Relaxed surfaces of SbTiVO6 (Pca21)

Miller indices refer to the conventional cell with roughly a = 5.6 Å, b = 4.6 Å, c = 14.9 Å. A slab's termination, or an adsorbate's site, needn't be the most stable one. Unless it was free, the lattice is the bulk crystal's, which may come from another functional.

A (100) slab with O2H added as an adsorbate (1 H, 98 O, 16 Sb, 16 Ti and 16 V atoms, net moment 1 μB), relaxed in r2SCAN+U with the first 48 atoms held:
147
Lattice="9.1324 0 0 0 15.2288 0 0 0 24.6468" pbc="T T F"
O 1.969 10.876 6.077
O 6.534 10.878 6.076
O 2.273 0.292 6.18
O 6.84 0.292 6.18
O 4.536 2.378 6.221
O 9.101 2.379 6.221
O 2.469 5.067 6.184
O 7.035 5.069 6.185
O 0.169 7.048 6.181
O 4.732 7.052 6.183
Sb 3.58 8.686 6.174
Sb 8.147 8.681 6.172
O 4.343 12.685 6.201
O 8.91 12.685 6.2
V 3.503 3.755 6.799
V 8.069 3.756 6.799
Ti 3.339 13.988 6.798
Ti 7.906 13.987 6.799
V 1.052 11.511 7.238
V 5.618 11.513 7.239
Ti 1.317 6.159 7.267
Ti 5.882 6.16 7.269
Sb 1.145 1.266 7.406
Sb 5.711 1.265 7.406
O 0.027 9.7 7.549
O 2.297 7.949 7.551
O 6.864 7.948 7.552
O 4.593 9.703 7.551
O 0.191 4.659 7.743
O 4.756 4.66 7.743
O 2.219 2.9 7.792
O 6.787 2.899 7.792
O 2.053 13.138 7.758
O 6.62 13.139 7.759
O 0.034 14.936 7.8
O 4.598 14.937 7.799
O 2.076 10.601 8.839
O 6.642 10.602 8.84
O 2.295 5.516 8.914
O 6.861 5.516 8.913
O 0.187 7.172 8.899
O 4.754 7.172 8.898
O 9.128 12.377 8.949
O 2.179 0.413 8.984
O 6.745 0.411 8.985
O 0.084 2.125 8.973
O 4.652 2.125 8.974
O 4.562 12.378 8.951
Sb 1.163 8.879 9.048
Sb 5.739 8.879 9.039
V 1.171 3.844 9.292
V 5.737 3.844 9.295
Ti 1.035 13.821 9.312
Ti 5.643 13.812 9.345
Ti 3.498 6.231 10.091
Ti 8.055 6.24 10.097
V 3.367 11.442 10.144
V 7.92 11.46 10.176
Sb 3.42 1.264 10.263
Sb 7.986 1.26 10.27
O 4.514 9.723 10.349
O 2.416 8.054 10.352
O 6.985 8.06 10.355
O 9.078 9.728 10.378
O 6.996 2.948 10.484
O 2.432 2.95 10.478
O 4.477 4.699 10.48
O 9.049 4.706 10.476
O 2.31 13.155 10.473
O 6.883 13.179 10.53
O 4.431 14.831 10.488
O 8.994 14.822 10.493
O 2.347 5.583 11.624
O 6.922 5.581 11.616
O 4.49 7.227 11.622
O 9.055 7.242 11.644
O 2.457 10.556 11.687
O 7.014 10.572 11.71
O 4.461 12.301 11.739
O 9.029 12.297 11.724
O 2.362 0.427 11.778
O 6.912 0.427 11.78
O 4.48 2.11 11.765
O 9.044 2.099 11.767
Sb 3.492 8.889 11.872
Sb 8.039 8.895 11.903
V 3.345 3.852 11.992
V 7.942 3.864 11.975
Ti 3.367 13.778 11.955
Ti 8.043 13.809 12.091
Ti 1.094 6.192 12.804
Ti 5.648 6.174 12.795
V 1.223 11.416 12.956
V 5.746 11.429 12.977
Sb 1.129 1.273 13.098
Sb 5.729 1.344 13.074
O 4.744 9.696 13.149
O 4.55 4.764 13.191
O 9.122 4.784 13.201
O 2.276 8 13.156
O 6.824 7.985 13.168
O 0.163 9.719 13.22
O 2.222 13.139 13.197
O 0.132 14.805 13.213
O 4.651 14.841 13.214
O 2.047 2.994 13.263
O 6.651 3.036 13.277
O 6.83 13.132 13.329
O 6.65 5.487 14.344
O 0.155 7.297 14.332
O 4.674 7.25 14.298
O 2.087 5.479 14.359
O 6.871 10.459 14.433
O 6.786 0.39 14.525
O 2.306 10.509 14.511
O 0.14 12.205 14.474
O 2.242 0.392 14.6
O 4.563 2.139 14.559
O 9.124 2.107 14.576
O 4.76 12.24 14.611
Ti 5.5 13.953 14.61
Sb 1.329 8.808 14.748
Sb 5.791 8.798 14.748
V 1.057 3.875 14.881
V 5.646 3.892 14.898
Ti 1.25 13.822 14.896
Ti 3.416 6.296 15.294
Ti 7.983 6.321 15.265
V 8.273 11.086 15.413
V 3.526 11.331 15.766
O 2.395 12.902 15.839
O 8.957 5.013 15.929
O 6.946 7.783 15.937
O 4.604 9.714 15.889
Sb 8.061 1.089 15.952
Sb 3.503 1.194 15.974
O 2.03 3.204 15.997
O 4.389 5.013 15.96
O 2.403 7.797 15.998
O 0.107 9.73 15.991
O 0.023 14.69 15.959
O 4.713 14.784 15.981
O 6.552 3.249 16.063
O 7.673 11.895 16.627
H 3.124 9.577 17.416
O 2.644 10.437 17.434
O 3.703 11.391 17.571

A (100) slab (96 O, 16 Sb, 16 Ti and 16 V atoms, net moment 2 μB), relaxed in r2SCAN+U with the first 48 atoms held:
144
Lattice="9.1324 0 0 0 15.2288 0 0 0 24.6468" pbc="T T F"
O 1.969 10.876 6.077
O 6.534 10.878 6.076
O 2.273 0.292 6.18
O 6.84 0.292 6.18
O 4.536 2.378 6.221
O 9.101 2.379 6.221
O 2.469 5.067 6.184
O 7.035 5.069 6.185
O 0.169 7.048 6.181
O 4.732 7.052 6.183
Sb 3.58 8.686 6.174
Sb 8.147 8.681 6.172
O 4.343 12.685 6.201
O 8.91 12.685 6.2
V 3.503 3.755 6.799
V 8.069 3.756 6.799
Ti 3.339 13.988 6.798
Ti 7.906 13.987 6.799
V 1.052 11.511 7.238
V 5.618 11.513 7.239
Ti 1.317 6.159 7.267
Ti 5.882 6.16 7.269
Sb 1.145 1.266 7.406
Sb 5.711 1.265 7.406
O 0.027 9.7 7.549
O 2.297 7.949 7.551
O 6.864 7.948 7.552
O 4.593 9.703 7.551
O 0.191 4.659 7.743
O 4.756 4.66 7.743
O 2.219 2.9 7.792
O 6.787 2.899 7.792
O 2.053 13.138 7.758
O 6.62 13.139 7.759
O 0.034 14.936 7.8
O 4.598 14.937 7.799
O 2.076 10.601 8.839
O 6.642 10.602 8.84
O 2.295 5.516 8.914
O 6.861 5.516 8.913
O 0.187 7.172 8.899
O 4.754 7.172 8.898
O 9.128 12.377 8.949
O 2.179 0.413 8.984
O 6.745 0.411 8.985
O 0.084 2.125 8.973
O 4.652 2.125 8.974
O 4.562 12.378 8.951
Sb 1.159 8.889 9.045
Sb 5.725 8.889 9.04
V 1.17 3.836 9.296
V 5.739 3.838 9.298
Ti 1.079 13.81 9.342
Ti 5.649 13.81 9.344
Ti 3.495 6.235 10.078
Ti 8.069 6.229 10.077
V 3.363 11.469 10.149
V 7.926 11.466 10.152
Sb 3.433 1.255 10.27
Sb 7.996 1.262 10.269
O 2.395 8.038 10.354
O 6.952 8.027 10.35
O 4.496 9.708 10.364
O 9.051 9.705 10.359
O 2.433 2.94 10.481
O 7.001 2.949 10.494
O 4.473 4.706 10.481
O 9.043 4.702 10.495
O 2.335 13.192 10.507
O 6.902 13.19 10.503
O 4.457 14.838 10.499
O 9.021 14.841 10.492
O 2.327 5.572 11.637
O 6.899 5.565 11.638
O 9.019 7.234 11.634
O 4.446 7.224 11.651
O 2.434 10.562 11.66
O 6.984 10.552 11.657
O 4.474 12.31 11.675
O 9.037 12.31 11.67
O 2.394 0.428 11.795
O 6.956 0.427 11.784
O 4.493 2.099 11.787
O 9.064 2.107 11.782
Sb 3.433 8.892 11.883
Sb 7.978 8.881 11.874
V 3.343 3.838 11.988
V 7.923 3.842 12.013
Ti 3.499 13.839 12.071
Ti 8.071 13.849 12.071
Ti 1.071 6.226 12.773
Ti 5.612 6.17 12.756
V 5.727 11.446 12.888
V 1.171 11.464 12.87
Sb 1.159 1.262 13.105
Sb 5.743 1.277 13.105
O 0.089 9.724 13.149
O 4.543 4.734 13.176
O 9.088 4.83 13.241
O 2.203 8.013 13.172
O 6.762 7.959 13.174
O 4.672 9.692 13.187
O 2.289 13.136 13.231
O 6.855 13.133 13.23
O 0.165 14.808 13.23
O 2.062 3.001 13.304
O 6.656 2.994 13.305
O 4.743 14.814 13.256
O 0.083 7.317 14.321
O 6.564 5.397 14.364
O 2.084 5.531 14.372
O 4.621 7.244 14.382
O 2.213 10.499 14.371
O 6.822 10.477 14.353
O 0.182 12.261 14.409
O 4.781 12.274 14.425
O 6.867 0.345 14.568
O 2.314 0.357 14.588
O 0.053 2.099 14.608
O 4.629 2.156 14.611
Sb 1.13 8.906 14.725
Sb 5.754 8.838 14.767
V 1.061 3.88 14.898
Ti 5.862 13.74 14.868
Ti 1.371 13.752 14.923
V 5.524 3.969 14.958
Ti 7.943 6.302 15.226
Ti 3.288 6.413 15.324
V 3.529 11.292 15.444
V 8.076 11.374 15.357
O 4.367 4.935 15.881
O 8.904 5.047 15.949
O 6.897 7.758 15.922
O 2.277 7.862 15.939
O 9.105 9.957 15.937
Sb 8.158 1.03 15.963
Sb 3.595 1.057 15.974
O 4.621 9.822 15.979
O 7.029 12.666 15.968
O 2.456 12.806 15.967
O 0.169 14.684 15.994
O 4.77 14.708 15.984
O 1.99 3.348 16.094
O 6.472 3.382 16.094
